Relaxed surfaces of NiSO4 (Cmcm)

Miller indices refer to the conventional cell with roughly a = 5.2 Å, b = 7.9 Å, c = 6.3 Å. A slab's termination, or an adsorbate's site, needn't be the most stable one. Unless it was free, the lattice is the bulk crystal's, which may come from another functional.

A (011) slab (8 Ni, 32 O and 8 S atoms), relaxed in r2SCAN:
48
Lattice="5.1628 0 0 0 10.0563 0 0 0 23.4526" pbc="T T F"
O 2.581 1.683 6.87
O 1.372 8.859 7.061
O 3.79 8.859 7.061
O 2.581 6.772 7.165
S 2.581 8.214 7.598
Ni 0 9.891 8.055
Ni 2.581 5.179 8.207
S 2.581 1.883 8.282
O 2.581 3.301 8.711
O 1.351 1.239 8.924
O 3.812 1.239 8.924
O 2.581 8.317 9.07
O 0 3.769 9.457
O 1.211 5.85 9.492
O 3.952 5.85 9.492
O 0 8.673 9.633
S 0 5.114 10.008
Ni 0 1.953 10.349
Ni 2.581 7.097 10.568
S 0 8.907 11.069
O 0 0.259 11.43
O 0 5.203 11.455
O 1.211 8.231 11.667
O 3.951 8.231 11.667
O 1.37 2.698 11.786
O 3.793 2.698 11.786
O 2.581 0.614 12.023
O 2.581 5.725 11.997
S 2.581 2.022 12.385
Ni 0 3.831 12.885
Ni 2.581 8.976 13.104
S 2.581 5.815 13.445
O 2.581 2.256 13.82
O 1.371 5.078 13.961
O 3.792 5.078 13.961
O 2.581 7.159 13.996
O 0 2.611 14.383
O 1.23 9.689 14.529
O 3.932 9.689 14.529
O 0 7.627 14.741
Ni 0 5.75 15.246
S 0 9.045 15.171
Ni 2.581 1.037 15.398
S 0 2.715 15.855
O 0 4.157 16.288
O 1.209 2.069 16.393
O 3.954 2.069 16.393
O 0 9.245 16.583

A (011) slab with CO added as an adsorbate (1 C, 8 Ni, 33 O and 8 S atoms), relaxed in r2SCAN with the first 31 atoms held:
50
Lattice="5.1628 0 0 0 10.0563 0 0 0 23.4526" pbc="T T F"
O 2.581 1.683 5.62
O 1.372 8.859 5.811
O 3.79 8.859 5.811
O 2.581 6.772 5.915
S 2.581 8.214 6.348
Ni 0 9.891 6.805
S 2.581 1.883 7.032
Ni 2.581 5.179 6.957
O 2.581 3.301 7.461
O 1.351 1.239 7.674
O 3.812 1.239 7.674
O 2.581 8.317 7.82
O 0 3.769 8.207
O 1.211 5.85 8.242
O 3.952 5.85 8.242
O 0 8.673 8.383
S 0 5.114 8.758
Ni 0 1.953 9.099
Ni 2.581 7.097 9.318
S 0 8.907 9.819
O 0 0.259 10.18
O 0 5.203 10.205
O 1.211 8.231 10.417
O 3.951 8.231 10.417
O 1.37 2.698 10.536
O 3.793 2.698 10.536
O 2.581 5.725 10.747
O 2.581 0.614 10.773
S 2.581 2.022 11.135
Ni 0 3.831 11.635
Ni 2.581 8.976 11.854
S 2.607 5.809 12.198
O 2.575 2.259 12.57
O 1.41 5.046 12.724
O 3.84 5.12 12.715
O 2.554 7.157 12.748
O 5.14 2.578 13.119
O 1.202 9.699 13.243
O 5.111 7.633 13.267
O 3.906 9.701 13.271
S 5.14 9 13.829
Ni 2.542 1.027 14.128
Ni 0.114 5.798 14.055
S 5.125 2.672 14.591
O 5.027 4.097 15.033
O 3.961 1.946 15.132
O 1.204 2.084 15.131
O 0.006 9.049 15.261
C 1.344 6.364 15.48
O 2.113 6.595 16.263

A (011) slab (8 Ni, 32 O and 8 S atoms), relaxed in HSE06+D4 with the first 31 atoms held:
48
Lattice="5.1628 0 0 0 10.0563 0 0 0 23.4526" pbc="T T F"
O 2.581 1.683 5.62
O 1.372 8.859 5.811
O 3.79 8.859 5.811
O 2.581 6.772 5.915
S 2.581 8.214 6.348
Ni 0 9.891 6.805
S 2.581 1.883 7.032
Ni 2.581 5.179 6.957
O 2.581 3.301 7.461
O 1.351 1.239 7.674
O 3.812 1.239 7.674
O 2.581 8.317 7.82
O 0 3.769 8.207
O 1.211 5.85 8.242
O 3.952 5.85 8.242
O 0 8.673 8.383
S 0 5.114 8.758
Ni 0 1.953 9.099
Ni 2.581 7.097 9.318
S 0 8.907 9.819
O 0 0.259 10.18
O 0 5.203 10.205
O 1.211 8.231 10.417
O 3.951 8.231 10.417
O 1.37 2.698 10.536
O 3.793 2.698 10.536
O 2.581 5.725 10.747
O 2.581 0.614 10.773
S 2.581 2.022 11.135
Ni 0 3.831 11.635
Ni 2.581 8.976 11.854
S 2.581 5.814 12.188
O 2.581 2.253 12.561
O 1.378 5.089 12.704
O 3.785 5.089 12.704
O 2.581 7.154 12.731
O 0 2.623 13.138
O 1.222 9.689 13.281
O 3.94 9.689 13.281
O 0 7.638 13.488
S 0 9.05 13.913
Ni 0 5.763 13.982
Ni 2.581 1.053 14.154
S 0 2.729 14.602
O 0 4.163 15.026
O 1.203 2.087 15.135
O 3.96 2.087 15.135
O 0 9.237 15.321

A (011) slab with CO added as an adsorbate (1 C, 8 Ni, 33 O and 8 S atoms), relaxed in HSE06+D4 with the first 31 atoms held:
50
Lattice="5.1628 0 0 0 10.0563 0 0 0 23.4526" pbc="T T F"
O 2.581 1.683 5.62
O 1.372 8.859 5.811
O 3.79 8.859 5.811
O 2.581 6.772 5.915
S 2.581 8.214 6.348
Ni 0 9.891 6.805
S 2.581 1.883 7.032
Ni 2.581 5.179 6.957
O 2.581 3.301 7.461
O 1.351 1.239 7.674
O 3.812 1.239 7.674
O 2.581 8.317 7.82
O 0 3.769 8.207
O 1.211 5.85 8.242
O 3.952 5.85 8.242
O 0 8.673 8.383
S 0 5.114 8.758
Ni 0 1.953 9.099
Ni 2.581 7.097 9.318
S 0 8.907 9.819
O 0 0.259 10.18
O 0 5.203 10.205
O 1.211 8.231 10.417
O 3.951 8.231 10.417
O 1.37 2.698 10.536
O 3.793 2.698 10.536
O 2.581 5.725 10.747
O 2.581 0.614 10.773
S 2.581 2.022 11.135
Ni 0 3.831 11.635
Ni 2.581 8.976 11.854
S 2.604 5.805 12.19
O 2.575 2.256 12.561
O 1.419 5.052 12.716
O 3.831 5.124 12.703
O 2.556 7.149 12.735
O 5.14 2.596 13.131
O 5.116 7.646 13.282
O 1.196 9.699 13.253
O 3.914 9.704 13.276
S 5.139 9.01 13.83
Ni 0.1 5.805 14.029
Ni 2.541 1.048 14.136
S 5.124 2.695 14.594
O 5.061 4.116 15.026
O 3.949 1.998 15.129
O 1.183 2.083 15.133
O 5.161 9.058 15.257
C 1.416 6.408 15.498
O 2.214 6.653 16.237
